Relaxed structures: P3121 AlPO4(10-10) on R-3c Cr2O3(01-12)

1 cell of AlPO4(10-10) on 2 of Cr2O3(01-12), with [1-210] along [2-1-10]; the film is strained by +1.0% and −1.4% in the plane and −0.3% along its normal. The learned potential PET-MAD placed the film on the substrate, for up to three pairs of terminations. DFT then relaxed up to 6 Å on each side of the interface, with the rest of the substrate held and the rest of the film rigid, and the same atoms of each slab alone.

The interface (15 Al, 40 Cr, 120 O and 15 P atoms), relaxed in r2SCAN+rVV10:
190
Lattice="4.943 0 0 0 10.7281 0 0 0 56" pbc="T T F"
O 1.731 1.158 7.149
O 0.745 3.84 7.148
O 1.731 6.522 7.149
O 0.745 9.204 7.148
Cr 0.157 0.255 7.567
Cr 2.318 2.937 7.568
Cr 0.157 5.619 7.567
Cr 2.318 8.301 7.568
O 3.984 1.758 8.125
O 3.434 4.441 8.124
O 3.984 7.122 8.125
O 3.434 9.805 8.124
Cr 2.506 0.574 8.939
Cr 4.911 3.255 8.938
Cr 2.506 5.938 8.939
Cr 4.911 8.619 8.938
O 1.702 2.498 9.38
O 0.773 5.18 9.38
O 1.702 7.862 9.38
O 0.773 10.544 9.38
O 3.235 0.728 10.719
O 4.181 3.41 10.718
O 3.235 6.092 10.719
O 4.181 8.774 10.718
Cr 2.47 2.636 11.114
Cr 0.002 5.317 11.112
Cr 2.47 8 11.114
Cr 0.002 10.681 11.112
O 0.951 1.416 11.871
O 1.52 4.098 11.871
O 0.951 6.78 11.871
O 1.52 9.462 11.871
Cr 2.471 0.296 12.575
Cr 0 2.978 12.575
Cr 2.471 5.66 12.575
Cr 0 8.342 12.575
O 3.232 2.116 12.986
O 4.183 4.798 12.986
O 3.232 7.48 12.986
O 4.183 10.162 12.986
O 1.711 0.311 14.381
O 0.76 2.993 14.381
O 1.711 5.675 14.381
O 0.76 8.357 14.381
Cr 2.471 2.131 14.792
Cr 0 4.813 14.792
Cr 2.471 7.495 14.792
Cr 0 10.177 14.792
O 3.992 1.011 15.496
O 3.422 3.693 15.496
O 3.992 6.375 15.496
O 3.422 9.057 15.496
Cr 0 2.573 16.199
Cr 2.471 5.255 16.199
Cr 0 7.938 16.199
Cr 2.471 10.62 16.199
O 1.711 1.712 16.61
O 0.76 4.394 16.61
O 1.711 7.076 16.61
O 0.76 9.758 16.61
O 4.183 2.588 18.005
O 3.232 5.27 18.005
O 4.183 7.952 18.005
O 3.232 10.634 18.005
Cr 2.471 1.727 18.417
Cr 0 4.409 18.417
Cr 2.471 7.091 18.417
Cr 0 9.773 18.417
O 0.952 0.61 19.117
O 1.518 3.285 19.116
O 0.952 5.965 19.11
O 1.521 8.656 19.112
Cr 4.939 2.163 19.816
Cr 2.476 4.852 19.804
Cr 4.936 7.534 19.808
Cr 2.48 10.212 19.812
O 3.242 1.305 20.236
O 3.233 6.668 20.209
O 4.173 9.35 20.218
O 4.185 3.976 20.258
O 0.77 2.182 21.644
O 1.688 4.832 21.576
O 0.743 7.545 21.594
O 1.707 10.227 21.609
Cr 4.932 3.986 22.049
Cr 2.444 6.695 22.025
Cr 2.495 1.303 22.076
Cr 4.923 9.335 22.057
O 3.987 5.544 22.697
O 3.389 8.246 22.744
O 3.994 0.19 22.774
O 3.45 2.87 22.795
Cr 2.457 4.51 23.333
Cr 0.085 1.692 23.364
Cr 0.023 7.127 23.42
Cr 2.347 9.784 23.371
O 1.665 6.216 23.729
O 1.687 0.834 23.811
O 0.75 8.906 23.79
O 0.853 3.468 24.015
O 4.141 6.774 25.174
O 2.94 4.475 25.335
Al 1.323 3.721 25.705
P 3.88 5.564 25.995
O 0.202 4.834 26.431
O 1.511 2.528 26.908
O 3.126 5.974 27.271
O 3.264 0.767 27.424
P 2.196 1.617 27.951
O 1.04 0.883 28.678
Al 2.62 6.322 28.814
O 0.939 5.83 28.992
O 2.739 2.624 29.076
O 2.859 7.866 29.487
Al 0.293 0.17 30.019
O 3.628 5.102 29.954
O 3.654 10.17 29.977
P 0.237 5.389 30.263
Al 2.595 3.545 30.471
P 2.749 9.061 30.458
O 1.311 9.545 30.572
O 0.945 4.156 30.804
O 0.139 1.397 31.3
O 0.284 6.529 31.257
O 3.194 8.545 31.838
O 3.296 3.042 31.985
P 4.182 1.881 32.438
Al 4.187 7.244 32.437
O 3.302 0.717 32.891
O 3.198 5.941 33.037
O 0.131 2.37 33.573
O 0.213 7.87 33.732
O 1.236 4.95 34.174
O 1.049 10.181 34.183
Al 2.654 0.089 34.373
P 2.66 5.454 34.378
Al 0.183 3.676 34.726
P 0.188 9.037 34.72
O 3.52 4.311 34.918
O 3.707 9.543 34.925
O 2.686 6.624 35.363
O 2.602 1.398 35.522
O 0.722 8.545 36.06
O 0.825 3.042 36.208
P 1.711 1.881 36.66
Al 1.715 7.244 36.66
O 0.83 0.717 37.114
O 0.726 5.941 37.259
O 2.603 2.37 37.796
O 2.684 7.87 37.955
O 3.708 4.95 38.397
O 3.521 10.181 38.405
Al 0.182 0.089 38.596
P 0.189 5.454 38.601
Al 2.655 3.676 38.948
P 2.659 9.037 38.942
O 1.049 4.311 39.141
O 1.236 9.543 39.148
O 0.214 6.624 39.585
O 0.13 1.398 39.744
O 3.194 8.545 40.283
O 3.296 3.042 40.43
P 4.182 1.881 40.883
Al 4.187 7.244 40.882
O 3.302 0.717 41.336
O 3.198 5.941 41.482
O 0.128 2.377 42.022
O 0.161 7.979 42.183
O 0.901 10.331 42.606
O 1.256 4.973 42.663
Al 2.553 0.244 42.831
P 2.683 5.465 42.845
Al 0.222 3.655 43.242
P 0.155 9.127 43.171
O 3.583 4.38 43.406
O 3.561 9.462 43.521
O 2.721 6.683 43.783
O 2.728 1.497 43.953
O 0.852 8.713 44.469
Al 2.532 8.144 44.633
O 0.941 3.074 44.673
P 1.961 2.051 45.225
O 1.069 0.805 45.61
O 3.029 8.163 46.231
O 2.844 2.531 46.282
Al 0.569 10.564 46.894
O 3.853 10.32 47.058
P 3.081 9.03 47.556
O 1.624 9.558 47.738
O 3.67 8.338 48.688

The strained slab of P3121 AlPO4(10-10) alone (15 Al, 60 O and 15 P atoms), relaxed in r2SCAN+rVV10:
90
Lattice="4.943 0 0 0 10.7281 0 0 0 38.4" pbc="T T F"
O 3.495 6.171 7.236
O 4.081 3.951 8.4
P 3.278 5.301 8.373
O 1.8 4.903 8.684
Al 0.695 3.661 9.032
O 1.733 2.143 9.257
O 3.691 5.989 9.779
P 1.433 2.104 10.751
O 0.398 3.248 10.852
O 0.924 0.731 11.187
Al 2.866 6.281 11.196
O 1.196 5.797 11.504
O 2.629 2.45 11.701
O 3.002 7.799 12.002
O 3.849 5.041 12.449
O 3.695 10.133 12.487
Al 0.363 0.028 12.647
P 0.454 5.374 12.757
Al 2.799 3.574 12.993
P 2.854 8.965 12.978
O 1.401 9.419 13.115
O 1.186 4.21 13.415
O 0.414 6.552 13.717
O 0.293 1.335 13.826
O 3.351 8.501 14.357
O 3.453 2.999 14.504
P 4.339 1.837 14.957
Al 4.343 7.201 14.956
O 3.458 0.673 15.41
O 3.355 5.898 15.556
O 0.288 2.326 16.092
O 0.369 7.826 16.251
O 1.393 4.907 16.693
O 1.206 10.137 16.702
Al 2.81 0.045 16.892
P 2.817 5.41 16.897
Al 0.34 3.632 17.245
P 0.344 8.994 17.239
O 3.677 4.267 17.437
O 3.864 9.499 17.445
O 2.842 6.581 17.882
O 2.759 1.354 18.041
O 0.879 8.501 18.579
O 0.982 2.999 18.727
P 1.868 1.837 19.179
Al 1.872 7.201 19.179
O 0.987 0.673 19.633
O 0.883 5.898 19.779
O 2.76 2.326 20.315
O 2.841 7.826 20.474
O 3.864 4.907 20.916
O 3.678 10.137 20.924
Al 0.339 0.045 21.115
P 0.345 5.41 21.12
Al 2.811 3.632 21.468
P 2.816 8.994 21.461
O 1.205 4.267 21.66
O 1.393 9.499 21.667
O 0.371 6.581 22.104
O 0.287 1.354 22.263
O 3.351 8.501 22.802
O 3.453 2.999 22.949
P 4.339 1.837 23.402
Al 4.343 7.201 23.401
O 3.458 0.673 23.855
O 3.355 5.898 24.001
O 0.285 2.334 24.541
O 0.318 7.936 24.702
O 1.058 10.288 25.125
O 1.413 4.929 25.182
Al 2.709 0.2 25.35
P 2.84 5.421 25.365
P 0.312 9.084 25.69
Al 0.379 3.611 25.761
O 3.74 4.337 25.925
O 3.717 9.418 26.04
O 2.878 6.639 26.302
O 2.885 1.453 26.472
O 1.009 8.669 26.988
O 1.098 3.031 27.192
Al 2.689 8.1 27.152
P 2.118 2.007 27.744
O 1.226 0.762 28.129
O 3.001 2.487 28.801
O 3.186 8.12 28.75
Al 0.726 10.52 29.413
O 4.009 10.276 29.577
P 3.238 8.986 30.075
O 1.781 9.514 30.257
O 3.827 8.294 31.207
